Relaxed structures from a DFT study of Ag on Ru's site at the coherent twin boundary on (111) in Ru (Fm-3m)

They can include metastable forms and reference structures, such as a clean host or a free molecule. Learned potentials proposed many of the starting structures, and made any amorphous part.

A guest at one site (AgRu191), relaxed in r2SCAN:
192
Lattice="8.0305 -4.6364 0 0 9.2729 0 0 0 34.8831" pbc="T T T"
Ru 4.014 -2.316 0.033
Ru 6.695 -2.318 0.033
Ru 2.677 -0.001 0.033
Ru 5.355 -0.001 0.038
Ru 1.338 2.319 0.033
Ru 4.016 2.319 0.033
Ru 6.689 2.319 0.033
Ru 0.001 4.634 0.033
Ru 2.677 4.638 0.038
Ru 5.353 4.634 0.033
Ru 8.029 4.636 0.038
Ru 1.34 6.957 0.033
Ru 5.354 -3.091 2.235
Ru 8.028 -3.09 2.22
Ru 4.016 -0.776 2.22
Ru 6.68 -0.766 2.214
Ru 2.677 1.545 2.222
Ru 5.357 1.546 2.22
Ru 1.336 3.866 2.22
Ru 4.018 3.866 2.22
Ru 6.704 3.871 2.214
Ru 0 6.182 2.235
Ru 2.677 6.168 2.214
Ru 1.338 8.497 2.22
Ru 5.358 -1.551 4.386
Ru 2.677 -1.537 4.411
Ru 1.344 0.776 4.391
Ru 4.01 0.776 4.391
Ru 6.699 0.772 4.386
Ru 0.008 3.087 4.411
Ru 2.677 3.085 4.391
Ru 5.346 3.087 4.411
Ru 8.026 3.085 4.386
Ru 1.336 5.416 4.386
Ru 4.018 5.416 4.386
Ru 6.685 5.408 4.386
Ru 2.677 -0.062 6.54
Ru 1.285 2.349 6.54
Ru 4.069 2.349 6.54
Ru 6.696 -2.312 6.618
Ru 0.008 0.005 6.631
Ru 5.346 0.005 6.631
Ru 8.027 -0.007 6.618
Ru 6.688 2.324 6.618
Ru 2.677 4.627 6.631
Ru 5.357 4.63 6.618
Ru 1.346 6.955 6.618
Ru 4.008 6.955 6.618
Ru 5.354 -3.091 8.762
Ru 8.006 -3.088 8.762
Ru 4.025 -0.796 8.762
Ru 6.692 -0.773 8.762
Ag 2.677 1.545 8.762
Ru 5.379 1.548 8.762
Ru 1.324 3.884 8.762
Ru 4.03 3.884 8.762
Ru 6.692 3.864 8.762
Ru 0 6.182 8.762
Ru 2.677 6.182 8.762
Ru 1.328 8.477 8.762
Ru 6.696 -2.312 10.905
Ru 0.008 0.005 10.893
Ru 5.346 0.005 10.893
Ru 8.027 -0.007 10.905
Ru 6.688 2.324 10.905
Ru 2.677 4.627 10.893
Ru 5.357 4.63 10.905
Ru 1.346 6.955 10.905
Ru 4.008 6.955 10.905
Ru 2.677 -0.062 10.983
Ru 1.285 2.349 10.983
Ru 4.069 2.349 10.983
Ru 5.358 -1.551 13.137
Ru 2.677 -1.537 13.112
Ru 1.344 0.776 13.133
Ru 4.01 0.776 13.133
Ru 6.699 0.772 13.137
Ru 0.008 3.087 13.112
Ru 2.677 3.085 13.133
Ru 5.346 3.087 13.112
Ru 8.026 3.085 13.137
Ru 1.336 5.416 13.137
Ru 4.018 5.416 13.137
Ru 6.685 5.408 13.137
Ru 5.354 -3.091 15.288
Ru 8.028 -3.09 15.303
Ru 4.016 -0.776 15.303
Ru 6.68 -0.766 15.309
Ru 2.677 1.545 15.301
Ru 5.357 1.546 15.303
Ru 1.336 3.866 15.303
Ru 4.018 3.866 15.303
Ru 6.704 3.871 15.309
Ru 0 6.182 15.288
Ru 2.677 6.168 15.309
Ru 1.338 8.497 15.303
Ru 4.014 -2.316 17.49
Ru 6.695 -2.318 17.49
Ru 2.677 -0.001 17.491
Ru 5.355 -0.001 17.486
Ru 1.338 2.319 17.491
Ru 4.016 2.319 17.491
Ru 6.689 2.319 17.49
Ru 0.001 4.634 17.49
Ru 2.677 4.638 17.486
Ru 5.353 4.634 17.49
Ru 8.029 4.636 17.486
Ru 1.34 6.957 17.49
Ru 6.692 -3.863 19.68
Ru 2.677 -1.546 19.676
Ru 5.353 -1.546 19.68
Ru 1.339 0.773 19.677
Ru 4.015 0.773 19.677
Ru 6.692 0.773 19.68
Ru -0.001 3.091 19.676
Ru 2.677 3.09 19.677
Ru 5.354 3.091 19.676
Ru 1.338 5.409 19.68
Ru 4.016 5.409 19.68
Ru 0 7.727 19.68
Ru 5.354 -3.091 21.842
Ru 1.339 -0.773 21.844
Ru 4.015 -0.773 21.844
Ru 6.692 -0.773 21.842
Ru 0 1.546 21.844
Ru 2.677 1.545 21.849
Ru 5.353 1.546 21.844
Ru 1.338 3.863 21.844
Ru 4.015 3.863 21.844
Ru 6.692 3.864 21.842
Ru 0 6.182 21.842
Ru 2.677 6.182 21.842
Ru 4.016 -2.319 24.067
Ru 6.691 -2.319 24.067
Ru 0 0 24.067
Ru 2.677 0.001 24.067
Ru 5.354 0 24.067
Ru 1.34 2.318 24.067
Ru 4.014 2.318 24.067
Ru 6.693 2.318 24.067
Ru 0 4.638 24.067
Ru 2.677 4.637 24.067
Ru 5.354 4.638 24.067
Ru 1.337 6.954 24.067
Ru 6.693 -3.864 26.203
Ru 2.677 -1.546 26.203
Ru 5.354 -1.545 26.203
Ru 1.338 0.773 26.203
Ru 4.016 0.773 26.203
Ru 6.692 0.773 26.203
Ru 0 3.091 26.203
Ru 2.677 3.091 26.203
Ru 5.354 3.091 26.203
Ru 1.339 5.409 26.203
Ru 4.015 5.409 26.203
Ru 0 7.728 26.203
Ru 4.016 -2.319 28.339
Ru 6.691 -2.319 28.339
Ru 0 0 28.339
Ru 2.677 0.001 28.34
Ru 5.354 0 28.339
Ru 1.34 2.318 28.34
Ru 4.014 2.318 28.34
Ru 6.693 2.318 28.339
Ru 0 4.638 28.339
Ru 2.677 4.637 28.339
Ru 5.354 4.638 28.339
Ru 1.337 6.954 28.339
Ru 5.354 -3.091 30.564
Ru 1.339 -0.773 30.563
Ru 4.015 -0.773 30.563
Ru 6.692 -0.773 30.564
Ru 0 1.546 30.563
Ru 2.677 1.545 30.558
Ru 5.353 1.546 30.563
Ru 1.338 3.863 30.563
Ru 4.015 3.863 30.563
Ru 6.692 3.864 30.564
Ru 0 6.182 30.564
Ru 2.677 6.182 30.564
Ru 6.692 -3.863 32.726
Ru 2.677 -1.546 32.73
Ru 5.353 -1.546 32.726
Ru 1.339 0.773 32.729
Ru 4.015 0.773 32.729
Ru 6.692 0.773 32.726
Ru -0.001 3.091 32.73
Ru 2.677 3.09 32.729
Ru 5.354 3.091 32.73
Ru 1.338 5.409 32.726
Ru 4.016 5.409 32.726
Ru 0 7.727 32.726

A guest at one site (AgRu191), relaxed in r2SCAN:
192
Lattice="8.0305 -4.6364 0 0 9.2729 0 0 0 34.8831" pbc="T T T"
Ru 4.008 -2.314 0.026
Ru 6.692 -2.316 0.03
Ru 0 0 0.033
Ru 2.679 -0.001 0.03
Ru 5.354 0 0.046
Ru 1.339 2.321 0.03
Ru 4.022 2.322 0.026
Ru 6.69 2.317 0.03
Ru 0 4.628 0.026
Ru 2.677 4.636 0.046
Ru 5.351 4.636 0.03
Ru 1.34 6.953 0.03
Ru 5.354 -3.091 2.238
Ru 1.337 -0.772 2.221
Ru 4.02 -0.771 2.221
Ru 6.688 -0.77 2.221
Ru 0 1.544 2.221
Ru 2.677 1.546 2.238
Ru 5.353 1.541 2.221
Ru 1.342 3.867 2.221
Ru 4.011 3.866 2.221
Ru 6.694 3.865 2.221
Ru 0 6.182 2.238
Ru 2.677 6.177 2.221
Ru 6.658 -3.844 4.336
Ru 1.373 0.793 4.336
Ru 0 7.688 4.336
Ru 5.355 -1.555 4.392
Ru 2.662 -1.537 4.413
Ru 4.006 0.776 4.392
Ru 6.699 0.779 4.392
Ru 0 3.074 4.413
Ru 2.675 3.082 4.392
Ru 5.369 3.1 4.413
Ru 1.331 5.415 4.392
Ru 4.024 5.412 4.392
Ru 4.014 -2.318 6.629
Ru 6.667 -2.253 6.621
Ag 0 0 6.56
Ru 2.745 -0.011 6.621
Ru 5.354 0 6.636
Ru 4.016 2.319 6.629
Ru 6.648 2.264 6.621
Ru 1.363 2.383 6.621
Ru 0 4.635 6.629
Ru 2.677 4.636 6.636
Ru 5.285 4.625 6.621
Ru 1.382 6.901 6.621
Ru 5.363 -3.096 8.759
Ru 1.338 -0.773 8.802
Ru 4.017 -0.774 8.773
Ru 6.692 -0.771 8.773
Ru 0 1.545 8.802
Ru 2.668 1.54 8.759
Ru 5.352 1.544 8.773
Ru 1.338 3.866 8.773
Ru 4.013 3.863 8.773
Ru 6.693 3.864 8.802
Ru 0 6.192 8.759
Ru 2.679 6.181 8.773
Ru 4.016 -2.319 10.898
Ru 6.703 -2.308 10.913
Ru 0 0 10.925
Ru 2.68 -0.015 10.913
Ru 5.354 0 10.907
Ru 1.327 2.328 10.913
Ru 4.014 2.318 10.898
Ru 6.678 2.323 10.913
Ru 0 4.637 10.898
Ru 2.677 4.636 10.907
Ru 5.351 4.622 10.913
Ru 1.353 6.959 10.913
Ru 6.686 -3.86 13.136
Ru 2.674 -1.544 13.127
Ru 5.354 -1.549 13.134
Ru 1.345 0.776 13.136
Ru 4.013 0.774 13.134
Ru 6.695 0.774 13.134
Ru 0 3.088 13.127
Ru 2.677 3.088 13.134
Ru 5.356 3.092 13.127
Ru 1.336 5.411 13.134
Ru 4.018 5.411 13.134
Ru 0 7.72 13.136
Ru 5.352 -3.09 15.299
Ru 1.338 -0.773 15.297
Ru 4.014 -0.772 15.3
Ru 6.692 -0.774 15.3
Ru 0 1.545 15.297
Ru 2.679 1.546 15.299
Ru 5.355 1.546 15.3
Ru 1.339 3.862 15.3
Ru 4.016 3.865 15.3
Ru 6.692 3.864 15.297
Ru 0 6.18 15.299
Ru 2.675 6.182 15.3
Ru 4.016 -2.319 17.488
Ru 6.691 -2.318 17.487
Ru 0 0 17.486
Ru 2.677 0 17.487
Ru 5.354 0 17.487
Ru 1.339 2.319 17.487
Ru 4.015 2.318 17.488
Ru 6.692 2.318 17.487
Ru 0 4.637 17.488
Ru 2.677 4.636 17.487
Ru 5.353 4.637 17.487
Ru 1.338 6.954 17.487
Ru 6.693 -3.864 19.677
Ru 2.676 -1.545 19.677
Ru 5.354 -1.546 19.677
Ru 1.338 0.772 19.677
Ru 4.015 0.773 19.677
Ru 6.692 0.773 19.677
Ru 0 3.09 19.677
Ru 2.677 3.091 19.677
Ru 5.354 3.091 19.677
Ru 1.338 5.409 19.677
Ru 4.016 5.409 19.677
Ru 0 7.728 19.677
Ru 5.354 -3.091 21.841
Ru 1.339 -0.773 21.841
Ru 4.015 -0.773 21.841
Ru 6.692 -0.773 21.841
Ru 0 1.546 21.841
Ru 2.677 1.545 21.841
Ru 5.354 1.545 21.841
Ru 1.338 3.864 21.841
Ru 4.015 3.864 21.841
Ru 6.691 3.863 21.841
Ru 0 6.182 21.841
Ru 2.677 6.182 21.841
Ru 4.016 -2.319 24.066
Ru 6.692 -2.319 24.065
Ru 0 0 24.066
Ru 2.677 0.001 24.065
Ru 5.354 0 24.065
Ru 1.339 2.318 24.065
Ru 4.015 2.318 24.066
Ru 6.693 2.318 24.065
Ru 0 4.637 24.066
Ru 2.677 4.636 24.065
Ru 5.354 4.637 24.065
Ru 1.338 6.955 24.065
Ru 6.692 -3.864 26.202
Ru 2.677 -1.545 26.202
Ru 5.354 -1.545 26.202
Ru 1.338 0.773 26.202
Ru 4.016 0.773 26.202
Ru 6.692 0.772 26.202
Ru 0 3.091 26.202
Ru 2.677 3.091 26.202
Ru 5.354 3.091 26.202
Ru 1.339 5.409 26.202
Ru 4.015 5.409 26.202
Ru 0 7.727 26.202
Ru 4.015 -2.318 28.338
Ru 6.692 -2.318 28.337
Ru 0 0 28.337
Ru 2.677 0 28.337
Ru 5.354 0 28.338
Ru 1.338 2.318 28.337
Ru 4.015 2.318 28.338
Ru 6.692 2.318 28.337
Ru 0 4.637 28.338
Ru 2.677 4.636 28.338
Ru 5.354 4.637 28.337
Ru 1.338 6.955 28.337
Ru 5.353 -3.09 30.564
Ru 1.338 -0.773 30.561
Ru 4.015 -0.772 30.561
Ru 6.692 -0.773 30.561
Ru 0 1.545 30.561
Ru 2.678 1.546 30.564
Ru 5.354 1.545 30.561
Ru 1.339 3.864 30.561
Ru 4.015 3.864 30.561
Ru 6.692 3.864 30.561
Ru 0 6.181 30.564
Ru 2.676 6.181 30.561
Ru 6.691 -3.863 32.726
Ru 2.676 -1.545 32.73
Ru 5.354 -1.548 32.725
Ru 1.339 0.773 32.726
Ru 4.013 0.774 32.725
Ru 6.694 0.774 32.725
Ru 0 3.09 32.73
Ru 2.677 3.089 32.725
Ru 5.355 3.091 32.73
Ru 1.337 5.41 32.725
Ru 4.017 5.41 32.725
Ru 0 7.726 32.726

A guest at one site (AgRu191), relaxed in r2SCAN:
192
Lattice="8.0305 -4.6364 0 0 9.2729 0 0 0 34.8831" pbc="T T T"
Ru 0.003 0.002 0.033
Ru 2.674 0.002 0.033
Ru 5.362 0 0.028
Ru 8.026 0.007 0.028
Ru 1.338 2.315 0.033
Ru 6.688 2.311 0.028
Ru 2.681 4.643 0.028
Ru 5.345 4.637 0.028
Ru 4.019 6.947 0.028
Ru 6.697 -2.321 0.051
Ru 4.01 2.315 0.051
Ru 1.338 6.961 0.051
Ru 5.36 -3.086 2.223
Ru 7.996 -3.071 2.171
Ru 3.997 -0.762 2.249
Ru 6.691 -0.781 2.223
Ru 2.712 1.566 2.171
Ru 5.348 1.551 2.223
Ru 1.338 3.843 2.249
Ru 4.017 3.856 2.223
Ru 6.71 3.874 2.249
Ru 0.008 6.185 2.223
Ru 2.669 6.185 2.223
Ru 1.338 8.46 2.171
Ru 5.353 -1.545 4.396
Ru 7.995 -1.489 4.4
Ag 1.338 0.773 4.423
Ru 4.082 0.775 4.4
Ru 6.692 0.773 4.392
Ru 7.999 3.032 4.4
Ru 2.712 3.147 4.4
Ru 5.354 3.091 4.396
Ru 1.338 5.408 4.396
Ru 4.015 5.409 4.392
Ru 6.626 5.412 4.4
Ru 2.708 7.669 4.4
Ru 4.013 -2.304 6.632
Ru 6.709 -2.328 6.617
Ru 5.34 -0.005 6.632
Ru 3.999 2.309 6.617
Ru 6.695 2.332 6.632
Ru 0.011 4.627 6.632
Ru 2.666 4.627 6.632
Ru 5.367 4.632 6.632
Ru 1.338 6.974 6.617
Ru 2.717 -0.023 6.678
Ru 1.338 2.364 6.678
Ru 7.991 4.613 6.678
Ru 5.354 -3.09 8.769
Ru 8.028 -3.09 8.77
Ru 4.019 -0.775 8.764
Ru 6.691 -0.774 8.769
Ru 2.679 1.547 8.77
Ru 5.353 1.547 8.769
Ru 1.338 3.868 8.764
Ru 4.016 3.863 8.769
Ru 6.688 3.861 8.764
Ru 0.001 6.181 8.769
Ru 2.676 6.181 8.769
Ru 1.338 8.497 8.77
Ru 6.693 -2.319 10.899
Ru 0.003 0.002 10.912
Ru 2.674 0.002 10.912
Ru 5.356 0.006 10.907
Ru 8.024 -0.001 10.907
Ru 1.338 2.315 10.912
Ru 4.014 2.317 10.899
Ru 6.696 2.313 10.907
Ru 2.683 4.635 10.907
Ru 5.351 4.643 10.907
Ru 4.011 6.95 10.907
Ru 1.338 6.956 10.899
Ru 2.679 -1.545 13.131
Ru 5.351 -1.544 13.133
Ru 1.338 0.773 13.128
Ru 4.016 0.77 13.131
Ru 6.692 0.773 13.129
Ru 0.002 3.093 13.131
Ru 2.675 3.093 13.131
Ru 5.356 3.092 13.133
Ru 8.028 3.092 13.131
Ru 1.338 5.406 13.133
Ru 4.015 5.409 13.129
Ru 6.692 5.407 13.131
Ru 5.354 -3.091 15.296
Ru 8.03 -3.09 15.296
Ru 4.015 -0.773 15.292
Ru 6.692 -0.774 15.296
Ru 2.678 1.546 15.296
Ru 5.353 1.546 15.296
Ru 1.338 3.864 15.292
Ru 4.015 3.863 15.296
Ru 6.692 3.864 15.292
Ru 0.001 6.182 15.296
Ru 2.676 6.182 15.296
Ru 1.338 8.499 15.296
Ru 4.015 -2.319 17.485
Ru 6.692 -2.318 17.485
Ru 0.001 0 17.485
Ru 2.676 0 17.485
Ru 5.354 0 17.485
Ru 1.338 2.318 17.485
Ru 4.015 2.318 17.485
Ru 6.692 2.318 17.485
Ru 0 4.636 17.485
Ru 2.677 4.636 17.485
Ru 5.354 4.637 17.485
Ru 1.338 6.955 17.485
Ru 6.692 -3.864 19.674
Ru 2.677 -1.546 19.674
Ru 5.354 -1.545 19.675
Ru 1.338 0.773 19.674
Ru 4.016 0.773 19.674
Ru 6.692 0.773 19.675
Ru 0 3.091 19.674
Ru 2.677 3.091 19.674
Ru 5.354 3.091 19.675
Ru 1.338 5.409 19.675
Ru 4.015 5.409 19.675
Ru 0 7.727 19.674
Ru 5.354 -3.091 21.839
Ru 1.338 -0.773 21.839
Ru 4.016 -0.773 21.839
Ru 6.692 -0.773 21.839
Ru 0 1.545 21.839
Ru 2.677 1.545 21.839
Ru 5.353 1.546 21.839
Ru 1.338 3.864 21.839
Ru 4.015 3.863 21.839
Ru 6.692 3.864 21.839
Ru 0 6.182 21.839
Ru 2.677 6.182 21.839
Ru 4.015 -2.318 24.064
Ru 6.692 -2.318 24.064
Ru 0 0 24.064
Ru 2.677 0 24.064
Ru 5.354 0 24.064
Ru 1.338 2.318 24.064
Ru 4.016 2.318 24.064
Ru 6.692 2.318 24.064
Ru 0 4.636 24.064
Ru 2.677 4.636 24.064
Ru 5.354 4.637 24.064
Ru 1.338 6.954 24.064
Ru 6.692 -3.863 26.2
Ru 2.677 -1.546 26.2
Ru 5.354 -1.546 26.2
Ru 1.338 0.773 26.198
Ru 4.015 0.773 26.2
Ru 6.692 0.773 26.2
Ru 0 3.091 26.2
Ru 2.677 3.091 26.2
Ru 5.353 3.091 26.2
Ru 1.338 5.41 26.2
Ru 4.015 5.409 26.2
Ru 0 7.727 26.2
Ru 4.015 -2.318 28.336
Ru 6.691 -2.317 28.339
Ru 0 0 28.337
Ru 2.677 0 28.337
Ru 5.354 0 28.336
Ru 1.338 2.318 28.337
Ru 4.017 2.319 28.339
Ru 6.692 2.318 28.336
Ru 0 4.636 28.336
Ru 2.677 4.636 28.336
Ru 5.354 4.637 28.336
Ru 1.338 6.953 28.339
Ru 5.355 -3.09 30.559
Ru 1.338 -0.773 30.559
Ru 4.015 -0.772 30.565
Ru 6.692 -0.775 30.559
Ru 0 1.546 30.559
Ru 2.677 1.546 30.559
Ru 5.352 1.546 30.559
Ru 1.338 3.863 30.565
Ru 4.015 3.862 30.559
Ru 6.693 3.864 30.565
Ru 0.002 6.183 30.559
Ru 2.675 6.183 30.559
Ru 2.678 -1.546 32.723
Ru 5.346 -1.541 32.719
Ru 1.338 0.773 32.724
Ru 4.017 0.772 32.723
Ru 6.692 0.773 32.74
Ru 0 3.092 32.723
Ru 2.677 3.092 32.723
Ru 5.362 3.096 32.719
Ru 8.029 3.09 32.723
Ru 1.338 5.4 32.719
Ru 4.015 5.409 32.74
Ru 6.691 5.409 32.723

A guest at one site (AgRu191), relaxed in r2SCAN:
192
Lattice="8.0305 -4.6364 0 0 9.2729 0 0 0 34.8831" pbc="T T T"
Ru 4.008 -2.312 0.033
Ru 6.701 -2.315 0.033
Ru 6.684 2.321 0.033
Ru 0.001 4.628 0.033
Ru 5.352 4.628 0.033
Ru 1.345 6.96 0.033
Ru 0.014 0.008 0.051
Ru 5.339 0.008 0.051
Ru 2.677 4.62 0.051
Ru 5.354 -3.091 2.231
Ru 7.967 -3.092 2.232
Ru 4.048 -0.828 2.232
Ru 6.692 -0.773 2.234
Ag 2.677 1.545 2.224
Ru 5.418 1.545 2.232
Ru 1.307 3.919 2.232
Ru 4.047 3.919 2.232
Ru 6.692 3.864 2.234
Ru 0 6.182 2.231
Ru 2.677 6.182 2.234
Ru 1.306 8.445 2.232
Ru 6.701 -3.869 4.407
Ru 2.677 -1.529 4.382
Ru 5.354 -1.535 4.407
Ru 6.683 0.768 4.407
Ru 0.014 3.083 4.382
Ru 5.34 3.083 4.382
Ru 1.347 5.404 4.407
Ru 4.007 5.404 4.407
Ru 0 7.738 4.407
Ru 1.304 0.753 4.461
Ru 4.05 0.753 4.461
Ru 2.677 3.131 4.461
Ru 6.682 -2.321 6.635
Ru 0.007 0.004 6.611
Ru 2.677 0.006 6.633
Ru 5.347 0.004 6.611
Ru 8.027 0.01 6.635
Ru 1.344 2.315 6.633
Ru 4.01 2.315 6.633
Ru 6.702 2.316 6.635
Ru 2.677 4.629 6.611
Ru 5.357 4.647 6.635
Ru 1.331 6.947 6.635
Ru 4.022 6.947 6.635
Ru 5.354 -3.091 8.76
Ru 8.029 -3.092 8.77
Ru 4.017 -0.773 8.77
Ru 6.695 -0.774 8.773
Ru 2.677 1.545 8.771
Ru 5.355 1.544 8.77
Ru 1.339 3.866 8.77
Ru 4.015 3.866 8.77
Ru 6.689 3.862 8.773
Ru 0 6.182 8.76
Ru 2.677 6.185 8.773
Ru 1.336 8.499 8.77
Ru 4.012 -2.316 10.908
Ru 6.696 -2.317 10.908
Ru 2.677 -0.003 10.906
Ru 5.355 -0.001 10.9
Ru 1.336 2.32 10.906
Ru 4.018 2.32 10.906
Ru 6.688 2.319 10.908
Ru 0.001 4.633 10.908
Ru 2.677 4.638 10.9
Ru 5.353 4.633 10.908
Ru 8.029 4.635 10.9
Ru 1.341 6.957 10.908
Ru 6.691 -3.863 13.13
Ru 2.677 -1.545 13.126
Ru 5.353 -1.547 13.13
Ru 1.34 0.774 13.13
Ru 4.014 0.774 13.13
Ru 6.693 0.774 13.13
Ru 0 3.091 13.126
Ru 2.677 3.089 13.13
Ru 5.353 3.091 13.126
Ru 1.337 5.41 13.13
Ru 4.017 5.41 13.13
Ru 0 7.726 13.13
Ru 5.354 -3.091 15.293
Ru 1.338 -0.772 15.295
Ru 4.016 -0.772 15.295
Ru 6.692 -0.772 15.295
Ru 0 1.545 15.295
Ru 2.677 1.545 15.292
Ru 5.354 1.545 15.295
Ru 1.339 3.864 15.295
Ru 4.014 3.864 15.295
Ru 6.693 3.864 15.295
Ru 0 6.182 15.293
Ru 2.677 6.181 15.295
Ru 4.015 -2.318 17.484
Ru 6.692 -2.318 17.484
Ru 0 0 17.483
Ru 2.677 0 17.484
Ru 5.354 0 17.483
Ru 1.339 2.318 17.484
Ru 4.015 2.318 17.484
Ru 6.692 2.318 17.484
Ru 0 4.636 17.484
Ru 2.677 4.636 17.483
Ru 5.354 4.636 17.484
Ru 1.338 6.955 17.484
Ru 6.692 -3.864 19.673
Ru 2.677 -1.546 19.674
Ru 5.354 -1.545 19.673
Ru 1.338 0.773 19.673
Ru 4.015 0.773 19.673
Ru 6.692 0.773 19.673
Ru 0 3.091 19.674
Ru 2.677 3.091 19.673
Ru 5.354 3.091 19.674
Ru 1.339 5.409 19.673
Ru 4.015 5.409 19.673
Ru 0 7.728 19.673
Ru 5.354 -3.091 21.839
Ru 1.339 -0.773 21.838
Ru 4.015 -0.773 21.838
Ru 6.692 -0.773 21.838
Ru 0 1.546 21.838
Ru 2.677 1.545 21.839
Ru 5.354 1.546 21.838
Ru 1.338 3.863 21.838
Ru 4.016 3.863 21.838
Ru 6.692 3.864 21.838
Ru 0 6.182 21.839
Ru 2.677 6.182 21.838
Ru 4.016 -2.319 24.062
Ru 6.691 -2.319 24.062
Ru 0.001 0 24.063
Ru 2.677 0.001 24.062
Ru 5.353 0 24.063
Ru 1.339 2.318 24.062
Ru 4.014 2.318 24.062
Ru 6.693 2.318 24.062
Ru 0 4.637 24.062
Ru 2.677 4.636 24.063
Ru 5.354 4.637 24.062
Ru 1.338 6.954 24.062
Ru 6.693 -3.864 26.199
Ru 2.677 -1.546 26.201
Ru 5.353 -1.545 26.199
Ru 1.339 0.773 26.2
Ru 4.015 0.773 26.2
Ru 6.692 0.773 26.199
Ru 0 3.091 26.201
Ru 2.677 3.091 26.2
Ru 5.354 3.091 26.201
Ru 1.339 5.409 26.199
Ru 4.015 5.409 26.199
Ru 0 7.728 26.199
Ru 4.013 -2.317 28.334
Ru 6.694 -2.317 28.334
Ru -0.001 0 28.341
Ru 2.677 -0.002 28.335
Ru 5.354 0 28.341
Ru 1.337 2.319 28.335
Ru 4.017 2.319 28.335
Ru 6.69 2.319 28.334
Ru 0 4.634 28.334
Ru 2.677 4.637 28.341
Ru 5.353 4.634 28.334
Ru 1.34 6.956 28.334
Ru 5.354 -3.091 30.571
Ru 8.029 -3.091 30.557
Ru 4.016 -0.774 30.557
Ru 6.685 -0.769 30.553
Ru 2.677 1.545 30.558
Ru 5.355 1.546 30.557
Ru 1.337 3.865 30.557
Ru 4.016 3.865 30.557
Ru 6.699 3.868 30.553
Ru 0 6.182 30.571
Ru 2.677 6.174 30.553
Ru 1.338 8.499 30.557
Ru 5.357 -1.552 32.723
Ru 2.677 -1.54 32.742
Ru 1.341 0.774 32.725
Ru 4.013 0.774 32.725
Ru 6.699 0.773 32.723
Ru 0.005 3.088 32.742
Ru 2.677 3.088 32.725
Ru 5.349 3.088 32.742
Ru 8.028 3.085 32.723
Ru 1.335 5.415 32.723
Ru 4.019 5.415 32.723
Ru 6.685 5.41 32.723
Ru 2.677 -0.041 34.866
Ru 1.303 2.338 34.866
Ru 4.05 2.338 34.866
